Relaxed structures: I4/mcm Hf2Si(001) on Pnma Ca2Si(100)

2 cells of Hf2Si(001) on 2 of Ca2Si(100), with [1-10] along [001]; the film is strained by +4.0% and −2.7% in the plane and −0.1% along its normal. The learned potential PET-MAD placed the film on the substrate, for up to three pairs of terminations. DFT then relaxed up to 6 Å on each side of the interface, with the rest of the substrate held and the rest of the film rigid, and the same atoms of each slab alone.

The interface (48 Ca, 40 Hf and 44 Si atoms), relaxed in r2SCAN+rVV10:
132
Lattice="0 8.9982 0 -9.618 0 0 0 0 48" pbc="T T F"
Ca -8.418 7.293 6.712
Ca -3.609 7.293 6.712
Ca -8.423 3.648 7.185
Ca -3.614 3.648 7.185
Si -6.013 5.552 7.828
Si -1.204 5.552 7.828
Si -8.417 0.95 8.243
Si -3.608 0.95 8.243
Ca -6.011 8.471 8.881
Ca -1.202 8.471 8.881
Ca -6.009 2.896 9.767
Ca -1.2 2.896 9.767
Ca -8.412 6.114 10.129
Ca -3.603 6.114 10.129
Ca -8.416 0.677 11.207
Ca -3.607 0.677 11.207
Si -8.416 3.563 11.914
Si -3.607 3.563 11.914
Si -6.011 8.062 11.867
Si -1.202 8.062 11.867
Ca -6.011 5.175 12.616
Ca -1.202 5.175 12.616
Ca -6.011 1.607 13.642
Ca -1.202 1.607 13.642
Ca -8.416 7.391 13.933
Ca -3.607 7.391 13.933
Ca -8.416 3.823 14.96
Ca -3.607 3.823 14.96
Si -8.416 0.936 15.709
Si -3.607 0.936 15.709
Si -6.011 5.436 15.662
Si -1.202 5.436 15.662
Ca -6.011 8.322 16.411
Ca -1.202 8.322 16.411
Ca -6.011 2.892 17.437
Ca -1.202 2.892 17.437
Ca -8.416 6.106 17.728
Ca -3.607 6.106 17.728
Ca -8.416 0.676 18.755
Ca -3.607 0.676 18.755
Si -8.416 3.563 19.504
Si -3.607 3.563 19.504
Si -6.011 8.062 19.457
Si -1.202 8.062 19.457
Ca -6.011 5.175 20.206
Ca -1.202 5.175 20.206
Ca -6.011 1.607 21.232
Ca -1.202 1.607 21.232
Ca -8.416 7.391 21.523
Ca -3.607 7.391 21.523
Ca -8.416 3.823 22.55
Ca -3.607 3.823 22.55
Si -8.415 0.937 23.232
Si -6.011 5.436 23.252
Si -1.202 5.436 23.252
Si -3.607 0.94 23.365
Ca -6.027 8.334 24.283
Ca -1.186 8.334 24.282
Ca -5.687 2.81 24.835
Ca -1.528 2.81 24.835
Ca -3.606 5.798 25.079
Ca -8.416 6.112 25.585
Ca -8.416 1.057 26.16
Ca -3.605 8.94 26.885
Si -3.606 3.363 27.26
Ca -5.741 5.413 27.636
Ca -1.471 5.413 27.638
Si -6.8 8.083 27.614
Si -0.412 8.083 27.615
Si -8.415 3.897 27.757
Ca -5.987 1.835 28.016
Ca -1.224 1.836 28.016
Hf -8.414 6.432 29.765
Hf -8.415 0.327 29.874
Hf -5.115 7.979 29.867
Hf -2.097 7.98 29.868
Hf -3.605 1.98 30.038
Hf -3.606 4.886 30.016
Hf -7.008 3.543 30.14
Hf -0.201 3.542 30.14
Si -6.027 1.214 31.106
Si -1.184 1.214 31.107
Si -6.005 5.764 31.124
Si -1.206 5.764 31.123
Hf -3.605 6.547 32.45
Hf -6.941 7.985 32.425
Hf -0.27 7.984 32.425
Hf -3.605 0.413 32.481
Hf -8.414 2.014 32.467
Hf -5.079 3.484 32.466
Hf -2.132 3.484 32.466
Hf -8.414 4.96 32.472
Si -6.015 1.225 33.775
Si -1.196 1.226 33.774
Si -6.011 5.75 33.771
Si -1.2 5.749 33.771
Hf -8.416 0.431 35.046
Hf -3.605 2.051 35.046
Hf -6.946 3.488 35.044
Hf -0.264 3.486 35.047
Hf -3.607 4.93 35.046
Hf -8.414 6.55 35.046
Hf -5.073 7.986 35.047
Hf -2.137 7.987 35.044
Si -6.011 1.239 36.332
Si -1.201 1.237 36.334
Si -6.01 5.736 36.334
Si -1.202 5.738 36.332
Hf -3.606 0.426 37.637
Hf -8.416 2.051 37.635
Hf -5.069 3.488 37.637
Hf -2.146 3.489 37.637
Hf -8.415 4.926 37.637
Hf -3.607 6.55 37.635
Hf -6.955 7.988 37.637
Hf -0.26 7.987 37.637
Si -6.011 1.239 38.905
Si -1.203 1.239 38.905
Si -6.012 5.738 38.905
Si -1.202 5.738 38.905
Hf -8.417 0.552 40.236
Hf -3.608 1.926 40.236
Hf -6.871 3.488 40.198
Hf -0.345 3.489 40.196
Hf -3.608 5.051 40.236
Hf -8.417 6.425 40.236
Hf -5.154 7.988 40.196
Hf -2.062 7.987 40.198
Si -6.011 1.24 41.348
Si -1.201 1.239 41.346
Si -6.01 5.738 41.346
Si -1.202 5.74 41.348

The strained slab of I4/mcm Hf2Si(001) alone (40 Hf and 20 Si atoms), relaxed in r2SCAN+rVV10:
60
Lattice="0 8.9982 0 -9.618 0 0 0 0 25.6" pbc="T T F"
Hf -8.413 0.472 7.127
Hf -3.604 2.051 7.127
Hf -6.928 3.511 7.111
Hf -0.28 3.511 7.111
Hf -3.604 4.971 7.127
Hf -8.413 6.55 7.127
Hf -5.089 8.01 7.111
Hf -2.119 8.01 7.111
Si -6.008 1.262 8.27
Si -1.2 1.262 8.27
Si -6.008 5.761 8.27
Si -1.199 5.761 8.27
Hf -3.604 0.456 9.588
Hf -8.413 2.067 9.587
Hf -5.078 3.511 9.585
Hf -2.13 3.511 9.584
Hf -8.413 4.955 9.588
Hf -3.604 6.566 9.587
Hf -6.939 8.01 9.585
Hf -0.269 8.01 9.584
Si -6.008 1.261 10.908
Si -1.2 1.262 10.908
Si -6.009 5.761 10.908
Si -1.199 5.76 10.908
Hf -8.414 0.454 12.188
Hf -3.604 2.074 12.188
Hf -6.945 3.51 12.187
Hf -0.262 3.509 12.19
Hf -3.605 4.953 12.188
Hf -8.413 6.573 12.188
Hf -5.071 8.008 12.19
Hf -2.136 8.009 12.187
Si -6.009 1.262 13.474
Si -1.2 1.26 13.476
Si -6.009 5.759 13.476
Si -1.2 5.761 13.474
Hf -3.604 0.449 14.779
Hf -8.415 2.074 14.777
Hf -5.068 3.51 14.779
Hf -2.144 3.512 14.779
Hf -8.413 4.948 14.779
Hf -3.606 6.573 14.777
Hf -6.953 8.011 14.779
Hf -0.259 8.01 14.779
Si -6.01 1.262 16.047
Si -1.201 1.262 16.047
Si -6.01 5.761 16.047
Si -1.201 5.761 16.047
Hf -6.87 3.511 17.34
Hf -0.344 3.511 17.338
Hf -5.152 8.01 17.338
Hf -2.061 8.01 17.34
Hf -8.416 0.575 17.378
Hf -3.607 1.949 17.378
Hf -3.607 5.074 17.378
Hf -8.416 6.448 17.378
Si -6.009 1.263 18.49
Si -1.2 1.261 18.489
Si -6.009 5.76 18.489
Si -1.2 5.762 18.49

The interface (48 Ca, 40 Hf and 44 Si atoms), relaxed in r2SCAN+rVV10:
132
Lattice="0 8.9982 0 -9.618 0 0 0 0 48" pbc="T T F"
Ca -8.418 7.293 6.616
Ca -3.609 7.293 6.616
Ca -8.423 3.648 7.088
Ca -3.614 3.648 7.088
Si -6.013 5.552 7.732
Si -1.204 5.552 7.732
Si -8.417 0.95 8.146
Si -3.608 0.95 8.146
Ca -6.011 8.471 8.785
Ca -1.202 8.471 8.785
Ca -6.009 2.896 9.671
Ca -1.2 2.896 9.671
Ca -8.412 6.114 10.033
Ca -3.603 6.114 10.033
Ca -8.416 0.677 11.111
Ca -3.607 0.677 11.111
Si -8.416 3.563 11.817
Si -3.607 3.563 11.817
Si -6.011 8.062 11.77
Si -1.202 8.062 11.77
Ca -6.011 5.175 12.519
Ca -1.202 5.175 12.519
Ca -6.011 1.607 13.546
Ca -1.202 1.607 13.546
Ca -8.416 7.391 13.837
Ca -3.607 7.391 13.837
Ca -8.416 3.823 14.863
Ca -3.607 3.823 14.863
Si -8.416 0.936 15.612
Si -3.607 0.936 15.612
Si -6.011 5.436 15.565
Si -1.202 5.436 15.565
Ca -6.011 8.322 16.314
Ca -1.202 8.322 16.314
Ca -6.011 2.892 17.341
Ca -1.202 2.892 17.341
Ca -8.416 6.106 17.632
Ca -3.607 6.106 17.632
Ca -8.416 0.676 18.658
Ca -3.607 0.676 18.658
Si -8.416 3.563 19.407
Si -3.607 3.563 19.407
Si -6.011 8.062 19.36
Si -1.202 8.062 19.36
Ca -6.011 5.175 20.109
Ca -1.202 5.175 20.109
Ca -6.011 1.607 21.136
Ca -1.202 1.607 21.136
Ca -8.416 7.391 21.427
Ca -3.607 7.391 21.427
Ca -8.416 3.823 22.453
Ca -3.607 3.823 22.453
Si -8.419 0.978 23.191
Si -3.605 0.978 23.19
Si -6.011 5.436 23.155
Si -1.202 5.436 23.155
Ca -6.012 8.324 23.812
Ca -1.203 8.314 23.835
Ca -6.011 2.911 24.969
Ca -1.201 2.918 24.977
Ca -8.403 6.083 25.358
Ca -3.615 6.084 25.357
Ca -8.418 0.48 26.248
Ca -3.606 0.481 26.247
Si -6.013 7.948 26.698
Si -1.205 7.943 26.716
Si -8.411 3.438 27.145
Si -3.603 3.439 27.143
Ca -1.199 5.372 28.116
Ca -6.002 5.343 28.159
Ca -6.013 1.674 28.373
Ca -1.2 1.669 28.401
Si -8.393 3.719 29.659
Si -3.601 3.715 29.659
Si -8.37 8.271 29.95
Si -3.604 8.272 29.951
Hf -1.18 7.537 31.079
Hf -9.235 1.54 31.247
Hf -1.184 4.46 31.246
Hf -7.56 5.981 31.2
Hf -4.421 5.981 31.198
Hf -5.989 8.993 31.198
Hf -2.746 1.54 31.252
Hf -5.993 3.049 31.258
Si -8.394 3.766 32.523
Si -3.591 3.767 32.523
Si -8.403 8.259 32.452
Si -3.576 8.257 32.452
Hf -1.182 0.054 33.732
Hf -7.454 1.509 33.746
Hf -4.528 1.509 33.746
Hf -9.338 6.018 33.726
Hf -2.644 6.017 33.726
Hf -5.991 7.459 33.736
Hf -1.183 2.951 33.76
Hf -5.992 4.577 33.756
Si -8.397 3.767 35.04
Si -3.587 3.767 35.041
Si -8.397 8.259 35.059
Si -3.585 8.26 35.059
Hf -5.991 0.076 36.327
Hf -9.332 1.513 36.325
Hf -2.65 1.512 36.328
Hf -5.993 2.955 36.327
Hf -1.182 4.575 36.327
Hf -7.459 6.011 36.328
Hf -4.523 6.012 36.325
Hf -1.184 7.455 36.327
Si -8.395 3.762 37.622
Si -3.586 3.763 37.62
Si -8.395 8.262 37.62
Si -3.586 8.261 37.622
Hf -1.184 0.069 38.933
Hf -7.468 1.512 38.926
Hf -4.517 1.515 38.925
Hf -1.183 2.96 38.933
Hf -5.993 4.569 38.933
Hf -9.326 6.014 38.925
Hf -2.659 6.011 38.926
Hf -5.992 7.459 38.933
Si -8.397 3.763 40.188
Si -3.588 3.762 40.191
Si -8.397 8.261 40.191
Si -3.588 8.262 40.188
Hf -5.993 0.029 41.389
Hf -9.282 1.515 41.402
Hf -2.701 1.512 41.401
Hf -5.994 2.997 41.386
Hf -1.184 4.528 41.389
Hf -7.51 6.011 41.401
Hf -4.473 6.014 41.402
Hf -1.185 7.496 41.386

The strained slab of I4/mcm Hf2Si(001) alone (40 Hf and 20 Si atoms), relaxed in r2SCAN+rVV10:
60
Lattice="0 8.9982 0 -9.618 0 0 0 0 25.6" pbc="T T F"
Si -8.396 3.783 7.146
Si -3.586 3.783 7.146
Si -8.395 8.282 7.147
Si -3.587 8.282 7.146
Hf -5.991 0.022 8.269
Hf -9.256 1.533 8.31
Hf -2.725 1.533 8.31
Hf -5.991 3.045 8.268
Hf -1.182 4.521 8.269
Hf -7.534 6.032 8.309
Hf -4.447 6.032 8.309
Hf -1.182 7.545 8.268
Si -8.396 3.783 9.564
Si -3.586 3.783 9.564
Si -8.395 8.282 9.564
Si -3.586 8.282 9.564
Hf -1.182 0.089 10.831
Hf -7.453 1.534 10.824
Hf -4.528 1.534 10.824
Hf -1.182 2.978 10.832
Hf -5.991 4.588 10.831
Hf -9.338 6.033 10.824
Hf -2.644 6.033 10.824
Hf -5.991 7.477 10.832
Si -8.396 3.783 12.153
Si -3.586 3.782 12.153
Si -8.395 8.281 12.153
Si -3.587 8.282 12.153
Hf -5.991 0.096 13.407
Hf -9.332 1.533 13.406
Hf -2.649 1.531 13.409
Hf -5.992 2.975 13.407
Hf -1.182 4.595 13.407
Hf -7.458 6.03 13.409
Hf -4.523 6.032 13.406
Hf -1.183 7.474 13.407
Si -8.394 3.781 14.703
Si -3.585 3.783 14.7
Si -8.394 8.282 14.7
Si -3.585 8.28 14.703
Hf -1.183 0.089 16.013
Hf -7.467 1.532 16.006
Hf -4.516 1.534 16.005
Hf -1.182 2.98 16.014
Hf -5.992 4.588 16.013
Hf -9.325 6.033 16.005
Hf -2.658 6.031 16.006
Hf -5.991 7.479 16.014
Si -8.396 3.783 17.268
Si -3.588 3.781 17.271
Si -8.397 8.28 17.271
Si -3.587 8.282 17.268
Hf -5.992 0.049 18.469
Hf -9.281 1.535 18.482
Hf -2.701 1.532 18.481
Hf -5.993 3.017 18.467
Hf -1.183 4.548 18.469
Hf -7.51 6.031 18.481
Hf -4.473 6.034 18.482
Hf -1.184 7.516 18.467

The interface (48 Ca, 40 Hf and 44 Si atoms), relaxed in r2SCAN+rVV10:
132
Lattice="0 8.9982 0 -9.618 0 0 0 0 50.4" pbc="T T F"
Ca -8.418 7.293 7.412
Ca -3.609 7.293 7.412
Ca -8.423 3.648 7.885
Ca -3.614 3.648 7.885
Si -6.013 5.552 8.528
Si -1.204 5.552 8.528
Si -8.417 0.95 8.943
Si -3.608 0.95 8.943
Ca -6.011 8.471 9.581
Ca -1.202 8.471 9.581
Ca -6.009 2.896 10.467
Ca -1.2 2.896 10.467
Ca -8.412 6.114 10.829
Ca -3.603 6.114 10.829
Ca -8.416 0.677 11.907
Ca -3.607 0.677 11.907
Si -8.416 3.563 12.614
Si -3.607 3.563 12.614
Si -6.011 8.062 12.567
Si -1.202 8.062 12.567
Ca -6.011 5.175 13.316
Ca -1.202 5.175 13.316
Ca -6.011 1.607 14.342
Ca -1.202 1.607 14.342
Ca -8.416 7.391 14.633
Ca -3.607 7.391 14.633
Ca -8.416 3.823 15.66
Ca -3.607 3.823 15.66
Si -8.416 0.936 16.409
Si -3.607 0.936 16.409
Si -6.011 5.436 16.362
Si -1.202 5.436 16.362
Ca -6.011 8.322 17.111
Ca -1.202 8.322 17.111
Ca -6.011 2.892 18.137
Ca -1.202 2.892 18.137
Ca -8.416 6.106 18.428
Ca -3.607 6.106 18.428
Ca -8.416 0.676 19.455
Ca -3.607 0.676 19.455
Si -8.416 3.563 20.204
Si -3.607 3.563 20.204
Si -6.011 8.062 20.157
Si -1.202 8.062 20.157
Ca -6.011 5.175 20.906
Ca -1.202 5.175 20.906
Ca -6.011 1.607 21.932
Ca -1.202 1.607 21.932
Ca -8.416 7.391 22.223
Ca -3.607 7.391 22.223
Ca -8.416 3.823 23.249
Ca -3.607 3.823 23.249
Si -3.648 0.941 24.04
Si -8.419 0.952 23.983
Si -6.011 5.436 23.951
Si -1.202 5.436 23.951
Ca -1.208 8.314 24.7
Ca -6.047 8.312 24.758
Ca -1.213 2.849 25.627
Ca -6.005 2.885 25.672
Ca -3.511 6.054 25.969
Ca -8.44 6.058 26.164
Ca -8.471 0.537 27.055
Ca -3.652 0.456 27.182
Si -1.244 7.979 27.606
Si -3.551 3.46 27.661
Si -8.418 3.494 27.817
Si -6.147 8.126 27.928
Ca -1.265 5.297 28.585
Ca -5.799 5.311 28.681
Ca -1.108 1.809 28.925
Ca -6.119 1.915 28.982
Si -7.64 8.222 30.055
Si -3.247 3.592 30.168
Hf -0.575 7.612 31.289
Hf -8.665 1.479 31.549
Hf -3.979 5.909 31.639
Hf -5.42 8.983 31.605
Hf -0.696 4.493 31.684
Hf -6.992 5.996 31.688
Hf -2.123 1.505 31.784
Hf -5.437 2.979 31.822
Si -3.013 8.188 32.796
Si -7.879 3.721 32.868
Si -3.057 3.743 32.949
Si -7.85 8.261 32.853
Hf -0.631 0.009 34.12
Hf -8.805 5.995 34.111
Hf -2.13 5.978 34.147
Hf -5.457 7.434 34.145
Hf -6.933 1.475 34.173
Hf -3.975 1.461 34.155
Hf -0.645 2.931 34.164
Hf -5.457 4.553 34.191
Si -7.871 8.227 35.431
Si -7.874 3.737 35.455
Si -3.049 3.733 35.455
Si -3.041 8.22 35.451
Hf -5.46 0.043 36.738
Hf -8.801 1.479 36.737
Hf -2.119 1.478 36.739
Hf -5.462 2.922 36.738
Hf -0.651 4.542 36.738
Hf -6.928 5.977 36.739
Hf -3.992 5.978 36.737
Hf -0.653 7.421 36.738
Si -7.864 3.728 38.041
Si -3.055 3.729 38.005
Si -7.864 8.228 38.005
Si -3.055 8.227 38.041
Hf -0.659 0.041 39.334
Hf -6.927 1.486 39.338
Hf -3.995 1.473 39.338
Hf -0.645 2.92 39.336
Hf -5.468 4.54 39.334
Hf -8.804 5.973 39.338
Hf -2.118 5.985 39.338
Hf -5.454 7.419 39.336
Si -3.058 3.729 40.57
Si -7.867 8.228 40.57
Si -7.866 3.73 40.652
Si -3.057 8.229 40.652
Hf -8.743 1.459 41.818
Hf -2.18 1.503 41.822
Hf -5.42 3.007 41.83
Hf -0.699 4.446 41.834
Hf -6.989 6.002 41.822
Hf -3.934 5.958 41.818
Hf -0.611 7.507 41.83
Hf -5.508 8.945 41.834
Si -3.059 3.734 43.032
Si -7.868 8.233 43.032

The strained slab of I4/mcm Hf2Si(001) alone (40 Hf and 20 Si atoms), relaxed in r2SCAN+rVV10:
60
Lattice="0 8.9982 0 -9.618 0 0 0 0 25.6" pbc="T T F"
Si -3.063 3.732 6.505
Si -7.872 8.232 6.504
Hf -8.77 1.478 7.725
Hf -2.165 1.488 7.726
Hf -5.446 2.977 7.702
Hf -0.681 4.488 7.701
Hf -6.974 5.987 7.726
Hf -3.961 5.978 7.725
Hf -0.637 7.476 7.702
Hf -5.489 8.987 7.701
Si -7.872 3.733 8.874
Si -3.063 3.733 8.941
Si -7.872 8.232 8.941
Si -3.063 8.232 8.875
Hf -0.661 0.033 10.208
Hf -6.945 1.483 10.188
Hf -3.99 1.484 10.188
Hf -0.656 2.933 10.209
Hf -5.471 4.532 10.208
Hf -8.799 5.983 10.188
Hf -2.136 5.982 10.188
Hf -5.465 7.432 10.209
Si -7.873 3.733 11.514
Si -3.063 3.732 11.529
Si -7.872 8.231 11.529
Si -3.064 8.232 11.514
Hf -5.468 0.046 12.8
Hf -8.809 1.483 12.798
Hf -2.127 1.481 12.801
Hf -5.469 2.925 12.8
Hf -0.659 4.545 12.8
Hf -6.936 5.98 12.801
Hf -4 5.982 12.798
Hf -0.66 7.424 12.8
Si -7.872 3.732 14.103
Si -3.062 3.733 14.067
Si -7.871 8.232 14.067
Si -3.063 8.231 14.103
Hf -0.666 0.044 15.396
Hf -6.934 1.489 15.4
Hf -4.002 1.477 15.399
Hf -0.653 2.924 15.397
Hf -5.475 4.543 15.396
Hf -8.811 5.976 15.399
Hf -2.125 5.988 15.4
Hf -5.462 7.423 15.397
Si -3.065 3.732 16.632
Si -7.874 8.231 16.632
Si -7.873 3.733 16.713
Si -3.064 8.232 16.713
Hf -8.751 1.462 17.88
Hf -2.188 1.506 17.883
Hf -5.428 3.011 17.891
Hf -0.707 4.45 17.896
Hf -6.997 6.005 17.883
Hf -3.942 5.962 17.88
Hf -0.619 7.51 17.891
Hf -5.516 8.949 17.896
Si -3.067 3.737 19.094
Si -7.876 8.236 19.094
